Relaxed structures: I4/mcm Mo2B(101) on P63/mmc Ru(10-10)

4 cells of Mo2B(101) on 7 of Ru(10-10), with [11-1] along [1-21-6]; the film is strained by +3.3% and −3.3% in the plane and +0.1% along its normal. The learned potential PET-MAD placed the film on the substrate, for up to three pairs of terminations. DFT then relaxed up to 6 Å on each side of the interface, with the rest of the substrate held and the rest of the film rigid, and the same atoms of each slab alone.

The interface (28 B, 56 Mo and 70 Ru atoms), relaxed in r2SCAN+rVV10:
154
Lattice="2.6992 8.5338 0 -8.0975 4.2669 0 0 0 35.84" pbc="T T F"
Ru -5.397 3.196 6.603
Ru -2.698 3.196 6.603
Ru 0.001 3.196 6.603
Ru -5.397 7.463 6.603
Ru -2.698 7.463 6.603
Ru 0.001 7.463 6.603
Ru -5.397 11.73 6.603
Ru -1.348 1.063 7.265
Ru -6.746 5.33 7.265
Ru -4.047 5.33 7.265
Ru -1.348 5.33 7.265
Ru 1.352 5.33 7.265
Ru -4.047 9.597 7.265
Ru -1.348 9.597 7.265
Ru -4.05 3.199 8.789
Ru -1.35 3.199 8.789
Ru -6.749 7.466 8.789
Ru -4.05 7.466 8.789
Ru -1.35 7.466 8.789
Ru 1.349 7.466 8.789
Ru -4.05 11.732 8.789
Ru 0 1.065 9.558
Ru -5.399 5.332 9.558
Ru -2.699 5.332 9.558
Ru 0 5.332 9.558
Ru -5.399 9.598 9.558
Ru -2.699 9.598 9.558
Ru 0 9.598 9.558
Ru -5.399 3.2 11.143
Ru -2.7 3.2 11.143
Ru -0.001 3.2 11.143
Ru -5.399 7.466 11.143
Ru -2.7 7.466 11.143
Ru -0.001 7.466 11.143
Ru -5.399 11.733 11.143
Ru -1.34 1.072 11.91
Ru -6.752 5.32 11.897
Ru -4.049 5.336 11.907
Ru -1.35 5.328 11.906
Ru 1.341 5.333 11.905
Ru -4.038 9.604 11.922
Ru -1.359 9.593 11.9
Ru -4.066 3.192 13.435
Ru -6.769 7.46 13.438
Ru 1.361 7.463 13.448
Ru -1.352 3.199 13.498
Ru -4.038 7.468 13.48
Ru -1.347 7.46 13.481
Ru -4.042 11.726 13.523
Ru -5.425 5.318 14.215
Ru -2.677 5.341 14.23
Ru -5.399 9.602 14.178
Ru -0.018 9.595 14.17
Ru 0.03 1.077 14.274
Ru -0.011 5.304 14.263
Ru -2.692 9.585 14.295
Ru -5.448 7.47 15.636
Ru -2.728 3.204 15.684
Ru -0.005 7.473 15.664
Ru -5.384 3.185 15.844
Ru -5.376 11.707 15.824
Ru -2.646 7.494 15.94
Ru -0.023 3.185 15.96
Ru -1.364 1.037 16.43
Ru -4.063 5.421 16.422
Ru 1.364 5.37 16.514
Ru -4.134 9.529 16.578
Ru -6.708 5.294 16.747
Ru -1.44 5.251 16.722
Ru -1.229 9.64 16.693
B 0.283 2.279 18.099
Mo -2.002 2.911 18.108
B -2.989 6.515 18.056
Mo -5.31 7.306 18.09
Mo -0.538 7.269 18.108
Mo -3.969 11.49 18.166
B 1.701 6.522 18.281
B -4.384 2.313 18.357
Mo -4.222 4.531 18.663
Mo 0.507 4.493 18.688
Mo -2.775 8.78 18.684
Mo 1.992 8.753 18.672
Mo -6.477 5.312 19.801
Mo -1.787 5.295 19.752
Mo -0.378 9.518 19.817
Mo -5.131 9.556 19.792
B -2.893 3.315 20.296
Mo -3.95 6.947 20.343
B -6.236 7.59 20.299
B -1.51 7.564 20.308
B -4.878 11.855 20.349
Mo -0.603 2.674 20.378
Mo 0.754 6.936 20.419
Mo -2.634 11.207 20.452
Mo -0.747 0.423 21.683
Mo -4.119 4.697 21.695
Mo 0.598 4.675 21.689
Mo -2.77 8.942 21.69
B -6.555 4.088 21.795
B -1.826 4.077 21.761
B -5.189 8.338 21.774
B -0.478 8.338 21.802
Mo -2.951 2.107 22.254
Mo -6.322 6.375 22.263
Mo -1.598 6.355 22.258
Mo -4.97 10.626 22.271
Mo -5.29 2.827 23.417
Mo -0.567 2.827 23.417
Mo -3.941 7.094 23.417
Mo 0.783 7.094 23.417
B -5.044 5.115 23.898
B -0.321 5.115 23.898
B -3.695 9.382 23.898
B 1.029 9.382 23.898
Mo -7.471 4.493 23.999
Mo -2.748 4.493 23.999
Mo -6.122 8.76 23.999
Mo -1.398 8.76 23.999
Mo -2.911 2.242 25.277
Mo -6.285 6.509 25.277
Mo -1.562 6.509 25.277
Mo -4.936 10.776 25.277
B -0.639 1.6 25.383
B -4.013 5.867 25.383
B 0.711 5.867 25.383
B -2.663 10.134 25.383
Mo -5.115 3.896 25.875
Mo -0.392 3.896 25.875
Mo -3.766 8.163 25.875
Mo 0.958 8.163 25.875
Mo -7.431 4.658 27.004
Mo -2.708 4.658 27.004
Mo -6.082 8.925 27.004
Mo -1.358 8.925 27.004
B -3.815 2.696 27.46
B -7.189 6.963 27.46
B -2.465 6.963 27.46
B -5.839 11.23 27.46
Mo -1.543 2 27.648
Mo -4.917 6.267 27.648
Mo -0.194 6.267 27.648
Mo -3.568 10.534 27.648
Mo -5.07 4.019 28.844
Mo -0.346 4.019 28.844
Mo -3.72 8.286 28.844
Mo 1.004 8.286 28.844
B -2.827 3.394 28.959
B -6.201 7.661 28.959
B -1.478 7.661 28.959
B -4.851 11.928 28.959
Mo -7.229 5.641 29.28
Mo -2.506 5.641 29.28
Mo -5.88 9.908 29.28
Mo -1.156 9.908 29.28

The strained slab of I4/mcm Mo2B(101) alone (28 B and 56 Mo atoms), relaxed in r2SCAN+rVV10:
84
Lattice="2.6992 8.5338 0 -8.0975 4.2669 0 0 0 25.6" pbc="T T F"
B 0.337 2.21 7.284
Mo -1.882 2.8 7.282
B -3.037 6.478 7.285
B 1.686 6.477 7.285
Mo -5.255 7.067 7.282
Mo -0.532 7.067 7.282
B -1.687 10.745 7.284
Mo -3.906 11.334 7.282
Mo -4.085 4.455 7.752
Mo 0.639 4.455 7.752
Mo -2.735 8.723 7.752
Mo 1.988 8.722 7.752
Mo -6.437 5.268 8.769
Mo -1.714 5.268 8.769
Mo -5.088 9.535 8.77
Mo -0.364 9.535 8.769
B -2.859 3.294 9.349
B -6.233 7.561 9.349
B -1.509 7.561 9.349
B -4.883 11.828 9.349
Mo -0.588 2.665 9.448
Mo -3.962 6.932 9.448
Mo 0.761 6.932 9.448
Mo -2.613 11.199 9.448
Mo -4.103 4.646 10.732
Mo 0.621 4.646 10.732
Mo -2.753 8.913 10.732
Mo 1.97 8.913 10.732
B -6.536 4.056 10.819
B -1.813 4.056 10.819
B -5.187 8.322 10.819
B -0.463 8.322 10.819
Mo -2.933 2.063 11.304
Mo -6.307 6.33 11.304
Mo -1.583 6.33 11.304
Mo -4.957 10.597 11.304
Mo -5.275 2.798 12.457
Mo -0.552 2.798 12.457
Mo -3.926 7.065 12.457
Mo 0.798 7.065 12.457
B -5.029 5.086 12.938
B -0.306 5.086 12.938
B -3.679 9.353 12.938
B 1.044 9.353 12.938
Mo -7.456 4.463 13.039
Mo -2.732 4.463 13.039
Mo -6.106 8.73 13.039
Mo -1.383 8.73 13.039
Mo -2.896 2.213 14.318
Mo -6.27 6.48 14.318
Mo -1.546 6.48 14.318
Mo -4.92 10.746 14.318
B -0.624 1.571 14.423
B -3.998 5.838 14.423
B 0.726 5.838 14.423
B -2.648 10.105 14.423
Mo -5.1 3.867 14.915
Mo -0.377 3.867 14.915
Mo -3.751 8.134 14.915
Mo 0.973 8.134 14.915
Mo -7.416 4.628 16.044
Mo -2.692 4.628 16.044
Mo -6.066 8.895 16.044
Mo -1.343 8.895 16.044
B -3.799 2.667 16.501
B -7.173 6.934 16.501
B -2.45 6.934 16.501
B -5.824 11.201 16.501
Mo -1.528 1.97 16.688
Mo -4.902 6.237 16.688
Mo -0.179 6.237 16.688
Mo -3.552 10.504 16.688
Mo -5.054 3.989 17.885
Mo -0.331 3.99 17.885
Mo -3.705 8.256 17.885
Mo 1.019 8.256 17.885
B -2.812 3.365 18
B -6.186 7.632 18
B -1.462 7.632 18
B -4.836 11.899 18
Mo -7.214 5.612 18.321
Mo -2.49 5.612 18.321
Mo -5.864 9.879 18.321
Mo -1.141 9.879 18.321
